Relaxed point defects in MgC5N2Be12 (P-3m1)

Each is one defect in a periodic cell, named by the atoms that it adds and removes. Nearby atoms may have rearranged, and its site needn't be the most stable one. Unless it was free, the lattice is the bulk crystal's, which may come from another functional.

One interstitial H atom (Be324C135HMg27N54, charge -1), relaxed in r2SCAN+rVV10:
541
Lattice="9.0731 0 0 4.5365 7.8575 0 0 0 52.5195" pbc="T T T"
Be 3.024 1.747 0.622
Be 6.049 1.747 0.622
Be 9.073 1.747 0.622
Be 4.537 4.366 0.622
Be 7.561 4.366 0.622
Be 10.585 4.366 0.622
Be 6.049 6.985 0.622
Be 9.073 6.985 0.622
Be 12.098 6.985 0.622
Be -0.001 -0.001 1.875
Be 3.023 -0.001 1.875
Be 6.047 -0.001 1.875
Be 1.511 2.618 1.875
Be 4.535 2.618 1.875
Be 7.56 2.618 1.875
Be 3.023 5.238 1.875
Be 6.047 5.238 1.875
Be 9.072 5.238 1.875
C 3.024 1.746 2.488
C 6.048 1.746 2.488
C 9.073 1.746 2.488
C 4.536 4.365 2.488
C 7.561 4.365 2.488
C 10.585 4.365 2.488
C 6.048 6.985 2.488
C 9.073 6.985 2.488
C 12.097 6.985 2.488
Be 1.512 0.873 3.121
Be 4.536 0.873 3.121
Be 7.561 0.873 3.121
Be 3.024 3.493 3.121
Be 6.049 3.493 3.121
Be 9.073 3.493 3.121
Be 4.536 6.112 3.121
Be 7.561 6.112 3.121
Be 10.585 6.112 3.121
Be 3.023 1.745 4.374
Be 6.047 1.745 4.374
Be 9.071 1.745 4.374
Be 4.535 4.364 4.374
Be 7.559 4.364 4.374
Be 10.584 4.364 4.374
Be 6.047 6.984 4.374
Be 9.071 6.984 4.374
Be 12.096 6.984 4.374
C 1.512 0.873 4.985
C 4.536 0.873 4.985
C 7.56 0.873 4.985
C 3.024 3.492 4.985
C 6.048 3.492 4.985
C 9.073 3.492 4.985
C 4.536 6.111 4.985
C 7.56 6.111 4.985
C 10.585 6.111 4.985
Be -0.001 0 5.62
Be 3.024 0 5.62
Be 6.048 0 5.62
Be 1.512 2.619 5.62
Be 4.536 2.619 5.62
Be 7.56 2.619 5.62
Be 3.024 5.239 5.62
Be 6.048 5.238 5.62
Be 9.073 5.238 5.62
Be 1.51 0.872 6.874
Be 4.535 0.872 6.873
Be 7.559 0.872 6.873
Be 3.023 3.491 6.874
Be 6.047 3.491 6.874
Be 9.071 3.491 6.874
Be 4.535 6.11 6.873
Be 7.559 6.11 6.874
Be 10.583 6.11 6.873
C -0.001 0 7.483
C 3.024 0 7.483
C 6.048 0 7.483
C 1.512 2.619 7.483
C 4.536 2.619 7.483
C 7.56 2.619 7.483
C 3.024 5.238 7.483
C 6.048 5.238 7.483
C 9.072 5.238 7.483
Be 3.024 1.746 8.12
Be 6.048 1.746 8.12
Be 9.072 1.746 8.12
Be 4.536 4.365 8.12
Be 7.56 4.365 8.12
Be 10.585 4.365 8.12
Be 6.048 6.984 8.12
Be 9.073 6.984 8.12
Be 12.097 6.984 8.12
Be 4.535 2.618 9.373
Be 7.559 2.618 9.373
Be 10.583 2.618 9.373
Be 6.047 5.237 9.373
Be 9.071 5.237 9.373
Be 12.095 5.237 9.373
Be 7.559 7.856 9.373
Be 10.583 7.856 9.373
Be 13.608 7.856 9.373
C 3.024 1.746 9.98
C 6.048 1.746 9.98
C 9.072 1.746 9.98
C 4.536 4.365 9.98
C 7.56 4.365 9.979
C 10.585 4.365 9.98
C 6.048 6.984 9.98
C 9.073 6.984 9.98
C 12.097 6.984 9.981
Be 1.512 0.873 10.62
Be 4.536 0.873 10.62
Be 7.56 0.873 10.62
Be 3.024 3.492 10.62
Be 6.048 3.492 10.619
Be 9.073 3.492 10.619
Be 4.536 6.111 10.62
Be 7.56 6.111 10.619
Be 10.585 6.111 10.62
Be 3.022 1.745 11.874
Be 6.047 1.745 11.873
Be 9.071 1.745 11.873
Be 4.534 4.364 11.873
Be 7.559 4.364 11.871
Be 10.583 4.364 11.873
Be 6.047 6.984 11.873
Be 9.071 6.984 11.873
Be 12.095 6.983 11.874
C 1.512 0.873 12.478
C 4.536 0.873 12.478
C 7.56 0.873 12.478
C 3.024 3.493 12.478
C 6.048 3.492 12.476
C 9.073 3.492 12.476
C 4.536 6.111 12.478
C 7.56 6.111 12.476
C 10.585 6.111 12.478
Be 0 0 13.12
Be 3.024 0 13.12
Be 6.048 0 13.12
Be 1.512 2.619 13.12
Be 4.536 2.619 13.12
Be 7.56 2.62 13.118
Be 3.024 5.238 13.12
Be 6.049 5.238 13.118
Be 9.072 5.238 13.118
Be 1.511 0.872 14.375
Be 4.535 0.872 14.375
Be 7.559 0.873 14.374
Be 3.023 3.491 14.375
Be 6.048 3.491 14.37
Be 9.071 3.491 14.37
Be 4.536 6.109 14.373
Be 7.559 6.11 14.37
Be 10.582 6.109 14.373
C 0 0 14.977
C 3.024 0 14.974
C 6.049 0 14.977
C 4.537 2.62 14.975
C 7.561 2.623 14.972
C 10.585 2.62 14.975
C 3.024 5.239 14.977
C 6.051 5.237 14.972
C 9.071 5.238 14.972
Be 3.024 1.746 15.62
Be 6.05 1.752 15.619
Be 9.072 1.752 15.618
Be 4.542 4.365 15.619
Be 7.561 4.366 15.616
Be 10.58 4.365 15.618
Be 6.053 6.981 15.618
Be 9.069 6.981 15.618
Be 12.097 6.984 15.617
Be 0.004 0.002 16.868
Be 3.023 0.004 16.878
Be 6.043 0.002 16.869
Be 1.515 2.616 16.878
Be 4.532 2.617 16.877
Be 7.56 2.623 16.872
Be 3.023 5.232 16.87
Be 6.052 5.236 16.872
Be 9.068 5.236 16.872
C 3.026 1.747 17.482
C 6.057 1.753 17.469
C 9.068 1.752 17.469
C 4.546 4.371 17.469
C 7.563 4.367 17.489
C 10.58 4.371 17.47
C 6.051 6.978 17.469
C 9.075 6.978 17.47
C 12.098 6.986 17.483
Be 1.513 0.875 18.118
Be 4.539 0.876 18.119
Be 7.563 0.873 18.103
Be 3.027 3.494 18.119
Be 6.045 3.491 18.123
Be 9.081 3.491 18.123
Be 4.538 6.115 18.104
Be 7.563 6.121 18.123
Be 10.585 6.113 18.104
Be 6.062 1.705 19.371
Be 9.059 1.707 19.373
Be 4.508 4.397 19.372
Be 7.56 4.365 19.383
Be 10.614 4.393 19.374
Be 6.008 6.993 19.374
Be 9.111 6.995 19.375
Be 12.095 6.982 19.385
Be 3.021 1.743 19.532
N 1.391 0.806 19.804
N 4.673 0.805 19.8
N 3.032 3.648 19.799
N 7.567 0.874 19.862
N 6.055 3.497 19.87
N 9.081 3.495 19.87
N 4.541 6.118 19.863
N 7.565 6.121 19.87
N 10.588 6.115 19.865
H 3.03 1.755 20.872
Mg 3.023 0.016 21.248
Mg 1.524 2.61 21.246
Mg 4.528 2.614 21.237
Mg 7.562 2.621 21.243
Mg 6.051 5.24 21.244
Mg 9.072 5.239 21.243
Mg 0.004 0.002 21.251
Mg 6.045 0.003 21.252
Mg 3.025 5.234 21.253
N 6.038 1.743 22.666
N 9.072 1.743 22.667
N 4.53 4.354 22.666
N 7.556 4.361 22.658
N 10.582 4.355 22.668
N 6.047 6.983 22.667
N 9.064 6.984 22.668
N 12.093 6.98 22.658
N 3.017 1.739 22.879
Be 7.563 0.878 23.131
Be 6.045 3.491 23.128
Be 9.081 3.491 23.129
Be 4.542 6.111 23.131
Be 7.564 6.12 23.129
Be 10.585 6.112 23.131
Be 1.548 0.895 23.181
Be 4.503 0.898 23.179
Be 3.028 3.451 23.178
Be 6.049 1.739 24.411
Be 9.066 1.74 24.411
Be 4.531 4.366 24.41
Be 7.557 4.362 24.396
Be 10.586 4.366 24.409
Be 6.041 6.981 24.411
Be 9.075 6.983 24.41
Be 12.094 6.981 24.399
Be 3.02 1.742 24.501
N 7.564 0.877 24.9
N 6.055 3.497 24.902
N 9.075 3.497 24.903
N 4.54 6.114 24.899
N 7.565 6.113 24.903
N 10.59 6.115 24.899
N 1.494 0.864 24.955
N 4.562 0.865 24.954
N 3.029 3.519 24.954
Mg 4.547 2.625 26.278
Mg 7.561 2.621 26.26
Mg 10.575 2.625 26.278
Mg 3.024 5.24 26.265
Mg 6.051 5.237 26.26
Mg 9.072 5.238 26.259
Mg 7.561 7.845 26.278
Mg 4.535 7.856 26.265
Mg 10.586 7.857 26.265
N 3.019 1.741 27.68
N 6.047 1.744 27.677
N 9.065 1.744 27.677
N 4.535 4.362 27.677
N 7.556 4.36 27.674
N 10.577 4.362 27.677
N 6.044 6.976 27.677
N 9.067 6.976 27.677
N 12.092 6.98 27.67
Be 1.514 0.875 28.141
Be 4.539 0.875 28.141
Be 7.563 0.879 28.14
Be 3.027 3.494 28.141
Be 6.055 3.496 28.143
Be 9.072 3.497 28.143
Be 4.542 6.111 28.14
Be 7.563 6.109 28.143
Be 10.584 6.111 28.14
Be 3.021 1.743 29.405
Be 6.047 1.743 29.405
Be 9.069 1.743 29.405
Be 4.534 4.363 29.405
Be 7.558 4.362 29.408
Be 10.581 4.363 29.405
Be 6.045 6.98 29.405
Be 9.07 6.98 29.405
Be 12.094 6.981 29.402
N 1.515 0.876 29.904
N 4.541 0.876 29.904
N 7.565 0.876 29.903
N 3.028 3.496 29.904
N 6.054 3.496 29.905
N 9.076 3.496 29.905
N 4.54 6.115 29.903
N 7.565 6.113 29.905
N 10.59 6.115 29.903
Mg 0 -0.001 31.26
Mg 3.024 -0.001 31.261
Mg 6.049 -0.001 31.26
Mg 1.512 2.619 31.261
Mg 4.537 2.619 31.26
Mg 7.561 2.618 31.262
Mg 3.025 5.239 31.26
Mg 6.049 5.238 31.262
Mg 9.073 5.238 31.262
N 3.019 1.74 32.661
N 6.043 1.74 32.661
N 9.067 1.74 32.661
N 4.531 4.36 32.661
N 7.555 4.36 32.662
N 10.58 4.36 32.661
N 6.043 6.979 32.661
N 9.067 6.979 32.661
N 12.092 6.979 32.661
Be 1.513 0.874 33.134
Be 4.538 0.874 33.134
Be 7.562 0.873 33.134
Be 3.026 3.493 33.134
Be 6.05 3.493 33.134
Be 9.074 3.493 33.134
Be 4.538 6.112 33.134
Be 7.562 6.112 33.134
Be 10.587 6.112 33.134
Be 3.022 1.744 34.399
Be 6.046 1.743 34.399
Be 9.071 1.743 34.4
Be 4.534 4.363 34.399
Be 7.558 4.363 34.4
Be 10.583 4.363 34.399
Be 6.046 6.982 34.399
Be 9.071 6.982 34.399
Be 12.095 6.982 34.4
C 1.51 0.871 35.028
C 4.535 0.871 35.028
C 7.559 0.871 35.028
C 3.022 3.49 35.028
C 6.047 3.49 35.028
C 9.071 3.49 35.028
C 4.535 6.109 35.028
C 7.559 6.109 35.028
C 10.583 6.109 35.028
Be 0 0 35.643
Be 3.024 0 35.643
Be 6.049 0 35.643
Be 1.512 2.619 35.643
Be 4.537 2.619 35.643
Be 7.561 2.619 35.643
Be 3.024 5.238 35.643
Be 6.049 5.238 35.643
Be 9.073 5.238 35.643
Be 1.511 0.872 36.896
Be 4.535 0.872 36.896
Be 7.56 0.872 36.896
Be 3.023 3.491 36.896
Be 6.048 3.491 36.896
Be 9.072 3.491 36.896
Be 4.535 6.11 36.896
Be 7.56 6.11 36.896
Be 10.584 6.11 36.896
C 1.512 2.618 37.527
C 4.536 2.618 37.527
C 7.56 2.618 37.527
C 3.024 5.237 37.527
C 6.048 5.237 37.527
C 9.073 5.237 37.527
C 4.536 7.857 37.527
C 7.56 7.857 37.527
C 10.585 7.857 37.527
Be 3.025 1.746 38.142
Be 6.049 1.746 38.142
Be 9.074 1.746 38.142
Be 4.537 4.365 38.142
Be 7.562 4.365 38.142
Be 10.586 4.365 38.142
Be 6.049 6.984 38.142
Be 9.074 6.984 38.142
Be 12.098 6.984 38.142
Be 1.512 2.618 39.396
Be 4.536 2.618 39.396
Be 7.56 2.618 39.396
Be 3.024 5.237 39.396
Be 6.048 5.237 39.396
Be 9.072 5.237 39.396
Be 4.536 7.856 39.396
Be 7.56 7.856 39.396
Be 10.585 7.856 39.396
C 3.024 1.745 40.024
C 6.049 1.745 40.024
C 9.073 1.745 40.024
C 4.536 4.365 40.024
C 7.561 4.365 40.024
C 10.585 4.365 40.024
C 6.049 6.984 40.024
C 9.073 6.984 40.024
C 12.097 6.984 40.024
Be 1.513 0.873 40.642
Be 4.537 0.873 40.642
Be 7.562 0.873 40.642
Be 3.025 3.492 40.642
Be 6.049 3.492 40.642
Be 9.074 3.492 40.642
Be 4.537 6.111 40.642
Be 7.562 6.111 40.642
Be 10.586 6.111 40.642
Be 3.024 1.745 41.896
Be 6.048 1.745 41.896
Be 9.072 1.745 41.896
Be 4.536 4.364 41.896
Be 7.56 4.364 41.896
Be 10.585 4.364 41.896
Be 6.048 6.984 41.896
Be 9.072 6.984 41.896
Be 12.097 6.984 41.896
C 1.512 0.873 42.522
C 4.536 0.873 42.522
C 7.561 0.873 42.522
C 3.024 3.492 42.522
C 6.049 3.492 42.522
C 9.073 3.492 42.522
C 4.536 6.111 42.522
C 7.561 6.111 42.522
C 10.585 6.111 42.522
Be 0.001 0 43.143
Be 3.025 0 43.143
Be 6.049 0 43.143
Be 1.513 2.619 43.143
Be 4.537 2.619 43.143
Be 7.562 2.619 43.143
Be 3.025 5.239 43.143
Be 6.049 5.239 43.143
Be 9.074 5.239 43.143
Be 1.512 0.872 44.396
Be 4.536 0.872 44.396
Be 7.56 0.872 44.396
Be 3.024 3.491 44.396
Be 6.048 3.491 44.396
Be 9.072 3.491 44.396
Be 4.536 6.111 44.396
Be 7.56 6.111 44.396
Be 10.585 6.111 44.396
C 0 0 45.02
C 3.024 0 45.02
C 6.049 0 45.02
C 1.512 2.619 45.02
C 4.536 2.619 45.02
C 7.561 2.619 45.02
C 3.024 5.238 45.02
C 6.049 5.238 45.02
C 9.073 5.238 45.02
Be 3.025 1.747 45.643
Be 6.049 1.747 45.643
Be 9.074 1.747 45.643
Be 4.537 4.366 45.643
Be 7.562 4.366 45.643
Be 10.586 4.366 45.643
Be 6.049 6.985 45.643
Be 9.074 6.985 45.643
Be 12.098 6.985 45.643
Be -0.001 -0.001 46.896
Be 3.024 -0.001 46.896
Be 6.048 -0.001 46.896
Be 1.511 2.618 46.896
Be 4.536 2.618 46.896
Be 7.56 2.618 46.896
Be 3.024 5.238 46.896
Be 6.048 5.238 46.896
Be 9.072 5.238 46.896
C 3.024 1.746 47.518
C 6.049 1.746 47.518
C 9.073 1.746 47.518
C 4.536 4.365 47.518
C 7.561 4.365 47.518
C 10.585 4.365 47.518
C 6.049 6.984 47.518
C 9.073 6.984 47.518
C 12.097 6.984 47.518
Be 1.513 0.873 48.143
Be 4.537 0.873 48.143
Be 7.561 0.873 48.143
Be 3.025 3.493 48.143
Be 6.049 3.493 48.143
Be 9.074 3.493 48.143
Be 4.537 6.112 48.143
Be 7.561 6.112 48.143
Be 10.586 6.112 48.143
Be 3.023 1.745 49.396
Be 6.048 1.745 49.396
Be 9.072 1.745 49.396
Be 4.536 4.365 49.396
Be 7.56 4.365 49.396
Be 10.584 4.365 49.396
Be 6.048 6.984 49.396
Be 9.072 6.984 49.396
Be 12.097 6.984 49.396
C 1.512 0.873 50.015
C 4.536 0.873 50.015
C 7.561 0.873 50.015
C 3.024 3.492 50.015
C 6.049 3.492 50.015
C 9.073 3.492 50.015
C 4.536 6.111 50.015
C 7.561 6.111 50.015
C 10.585 6.111 50.015
Be 0 0.001 50.643
Be 3.025 0.001 50.643
Be 6.049 0.001 50.643
Be 1.513 2.62 50.643
Be 4.537 2.62 50.642
Be 7.561 2.62 50.642
Be 3.025 5.239 50.643
Be 6.049 5.239 50.643
Be 9.073 5.239 50.643
Be 1.511 0.872 51.895
Be 4.536 0.872 51.895
Be 7.56 0.872 51.895
Be 3.023 3.492 51.895
Be 6.048 3.492 51.895
Be 9.072 3.492 51.895
Be 4.536 6.111 51.895
Be 7.56 6.111 51.895
Be 10.584 6.111 51.895
C 0 0 52.511
C 3.024 0 52.511
C 6.049 0 52.511
C 1.512 2.619 52.511
C 4.536 2.619 52.511
C 7.561 2.619 52.511
C 3.024 5.239 52.511
C 6.049 5.239 52.511
C 9.073 5.239 52.511
